Relaxed crystal structures

RbSm2CuS4 (Cmcm), relaxed in r2SCAN:
{"group": "Cmcm", "cell": {"a": 4.042, "b": 13.961, "c": 13.923}, "sites": [["Rb", "4c", 0, 0.1062, 0.25], ["Sm", "8f", 0, 0.3654, 0.0615], ["Cu", "4c", 0, 0.8351, 0.25], ["S", "4a", 0, 0, 0], ["S", "4c", 0, 0.4238, 0.25], ["S", "8f", 0, 0.2601, 0.612]]}

RbLa2CuTe4 (Cmcm), relaxed in r2SCAN:
{"group": "Cmcm", "cell": {"a": 4.57, "b": 15.846, "c": 15.829}, "sites": [["Rb", "4c", 0, 0.1063, 0.25], ["La", "8f", 0, 0.3642, 0.0619], ["Cu", "4c", 0, 0.8391, 0.25], ["Te", "4a", 0, 0, 0], ["Te", "4c", 0, 0.4283, 0.25], ["Te", "8f", 0, 0.2646, 0.6178]]}

RbLa2CuTeSe3 (Cmcm), relaxed in r2SCAN:
{"group": "Cmcm", "cell": {"a": 4.413, "b": 15.304, "c": 14.854}, "sites": [["Rb", "4c", 0, 0.0997, 0.25], ["La", "8f", 0, 0.3567, 0.0649], ["Cu", "4c", 0, 0.833, 0.25], ["Te", "4a", 0, 0, 0], ["Se", "4c", 0, 0.4191, 0.25], ["Se", "8f", 0, 0.2636, 0.6165]]}

RbLa2CuSe4 (Cmcm), relaxed in r2SCAN:
{"group": "Cmcm", "cell": {"a": 4.313, "b": 14.884, "c": 14.775}, "sites": [["Rb", "4c", 0, 0.1062, 0.25], ["La", "8f", 0, 0.3652, 0.0614], ["Cu", "4c", 0, 0.8369, 0.25], ["Se", "4a", 0, 0, 0], ["Se", "4c", 0, 0.4259, 0.25], ["Se", "8f", 0, 0.2617, 0.6155]]}

RbLa2CuTeS3 (Cmcm), relaxed in r2SCAN:
{"group": "Cmcm", "cell": {"a": 4.336, "b": 15.054, "c": 14.343}, "sites": [["Rb", "4c", 0, 0.0959, 0.25], ["La", "8f", 0, 0.3527, 0.0662], ["Cu", "4c", 0, 0.8253, 0.25], ["Te", "4a", 0, 0, 0], ["S", "4c", 0, 0.4096, 0.25], ["S", "8f", 0, 0.2614, 0.6152]]}

RbAc2CuTeS3 (Cmcm), relaxed in r2SCAN:
{"group": "Cmcm", "cell": {"a": 4.484, "b": 15.461, "c": 14.686}, "sites": [["Rb", "4c", 0, 0.0942, 0.25], ["Ac", "8f", 0, 0.3532, 0.0657], ["Cu", "4c", 0, 0.8221, 0.25], ["Te", "4a", 0, 0, 0], ["S", "4c", 0, 0.4095, 0.25], ["S", "8f", 0, 0.2609, 0.6176]]}

RbAc2CuTeSe3 (Cmcm), relaxed in r2SCAN:
{"group": "Cmcm", "cell": {"a": 4.54, "b": 15.69, "c": 15.204}, "sites": [["Rb", "4c", 0, 0.0985, 0.25], ["Ac", "8f", 0, 0.3568, 0.0646], ["Cu", "4c", 0, 0.8316, 0.25], ["Te", "4a", 0, 0, 0], ["Se", "4c", 0, 0.4188, 0.25], ["Se", "8f", 0, 0.2638, 0.6195]]}

RbSm2CuSe4 (Cmcm), relaxed in PBEsol:
{"group": "Cmcm", "cell": {"a": 4.129, "b": 14.294, "c": 14.311}, "sites": [["Rb", "4c", 0, 0.1086, 0.25], ["Sm", "8f", 0, 0.3653, 0.0629], ["Cu", "4c", 0, 0.8386, 0.25], ["Se", "4a", 0, 0, 0], ["Se", "4c", 0, 0.4307, 0.25], ["Se", "8f", 0, 0.2634, 0.6135]]}

RbLa2CuTe2S2 (Cmcm), relaxed in r2SCAN:
{"group": "Cmcm", "cell": {"a": 4.416, "b": 15.339, "c": 14.697}, "sites": [["Rb", "4c", 0, 0.1211, 0.25], ["La", "8f", 0, 0.3539, 0.0557], ["Cu", "4c", 0, 0.8307, 0.25], ["Te", "4a", 0, 0, 0], ["Te", "4c", 0, 0.431, 0.25], ["S", "8f", 0, 0.2536, 0.6135]]}

RbAc2CuTeSe3 (Cmcm), relaxed in r2SCAN:
{"group": "Cmcm", "cell": {"a": 4.478, "b": 15.48, "c": 15.386}, "sites": [["Rb", "4c", 0, 0.1235, 0.25], ["Ac", "8f", 0, 0.3657, 0.0541], ["Cu", "4c", 0, 0.8411, 0.25], ["Se", "4a", 0, 0, 0], ["Te", "4c", 0, 0.4373, 0.25], ["Se", "8f", 0, 0.2563, 0.6173]]}

RbAc2CuTeSe3 (Cc), relaxed in r2SCAN:
{"group": "Cc", "cell": {"a": 9.336, "b": 14.955, "c": 8.363, "beta": 123.43}, "sites": [["Rb", "4a", 0, 0.1225, 0], ["Cu", "4a", 0.0289, 0.3751, 0.4966], ["Ac", "4a", 0.0921, 0.4163, 0.9192], ["Ac", "4a", 0.1775, 0.1553, 0.5724], ["Te", "4a", 0.3728, 0.2422, 0.0868], ["Se", "4a", 0.0622, 0.3127, 0.2499], ["Se", "4a", 0.2882, 0.008, 0.8973], ["Se", "4a", 0.3069, 0.4397, 0.7414]]}
